Relaxed structures: F-43m TiCoSb(110) on F-43m InP(110)

1 cell of TiCoSb(110) on 1 of InP(110), with [1-10] along [1-10]; the film is strained by +0.8% and +0.8% in the plane and −0.5% along its normal. The learned potential PET-MAD placed the film on the substrate, for up to three pairs of terminations. DFT then relaxed up to 6 Å on each side of the interface, with the rest of the substrate held and the rest of the film rigid, and the same atoms of each slab alone.

The interface (11 Co, 11 In, 11 P, 11 Sb and 11 Ti atoms), relaxed in r2SCAN+rVV10:
55
Lattice="4.162 0 0 0 5.886 0 0 0 57.6" pbc="T T F"
P 2.079 4.235 6.912
In 4.16 5.468 7.573
In 2.084 2.93 9.132
P 0.002 1.466 9.232
P 2.082 4.383 11.266
In 0.002 5.865 11.326
P 0 1.472 13.372
In 2.081 2.943 13.372
In 0 0 15.453
P 2.081 4.415 15.453
P 0 1.472 17.534
In 2.081 2.943 17.534
In 0 0 19.615
P 2.081 4.415 19.615
P 0 1.472 21.696
In 2.081 2.943 21.696
In 4.158 5.843 23.724
P 2.077 4.379 23.822
P 4.155 1.502 25.747
In 2.074 2.978 25.998
In 4.152 0.001 27.702
P 2.071 4.227 28.237
Sb 4.15 1.578 30.079
Co 2.069 3.091 30.121
Ti 4.15 4.46 30.057
Co 4.15 0.064 32.111
Ti 2.069 1.56 32.107
Sb 2.069 4.519 32.143
Sb 4.149 1.552 34.166
Co 2.068 3.014 34.173
Ti 4.15 4.488 34.175
Co 4.152 0.07 36.22
Ti 2.068 1.548 36.221
Sb 2.069 4.498 36.22
Sb 4.15 1.554 38.275
Co 2.071 3.013 38.275
Ti 4.149 4.491 38.275
Co 4.152 0.07 40.33
Ti 2.068 1.548 40.33
Sb 2.069 4.498 40.329
Sb 4.15 1.554 42.384
Co 2.071 3.013 42.384
Ti 4.149 4.491 42.385
Co 4.152 0.07 44.439
Ti 2.068 1.548 44.439
Sb 2.069 4.498 44.438
Co 2.069 3.003 46.45
Sb 4.149 1.543 46.501
Ti 4.15 4.482 46.464
Co 4.148 0.013 48.529
Sb 2.067 4.49 48.483
Ti 2.069 1.546 48.597
Co 2.068 2.935 50.396
Ti 4.148 4.408 50.435
Sb 4.148 1.445 50.736

The strained slab of F-43m TiCoSb(110) alone (11 Co, 11 Sb and 11 Ti atoms), relaxed in r2SCAN+rVV10:
33
Lattice="4.162 0 0 0 5.886 0 0 0 34.56" pbc="T T F"
Sb 4.148 1.402 6.829
Co 2.067 2.957 7.214
Ti 4.149 4.377 7.187
Ti 2.067 1.589 9.002
Co 4.149 0.016 9.052
Sb 2.067 4.528 9.129
Sb 4.148 1.545 11.102
Co 2.067 3.018 11.142
Ti 4.149 4.478 11.14
Co 4.151 0.076 13.175
Ti 2.067 1.553 13.175
Sb 2.068 4.503 13.175
Sb 4.149 1.56 15.229
Co 2.07 3.019 15.23
Ti 4.148 4.496 15.23
Co 4.151 0.076 17.284
Ti 2.067 1.553 17.285
Sb 2.068 4.503 17.284
Sb 4.149 1.56 19.338
Co 2.07 3.019 19.339
Ti 4.148 4.496 19.339
Co 4.151 0.076 21.394
Ti 2.067 1.553 21.394
Sb 2.068 4.503 21.393
Co 2.068 3.008 23.405
Ti 4.149 4.487 23.418
Sb 4.148 1.549 23.456
Sb 2.065 4.495 25.437
Co 4.147 0.019 25.484
Ti 2.068 1.552 25.551
Co 2.067 2.941 27.351
Ti 4.146 4.413 27.39
Sb 4.147 1.45 27.691
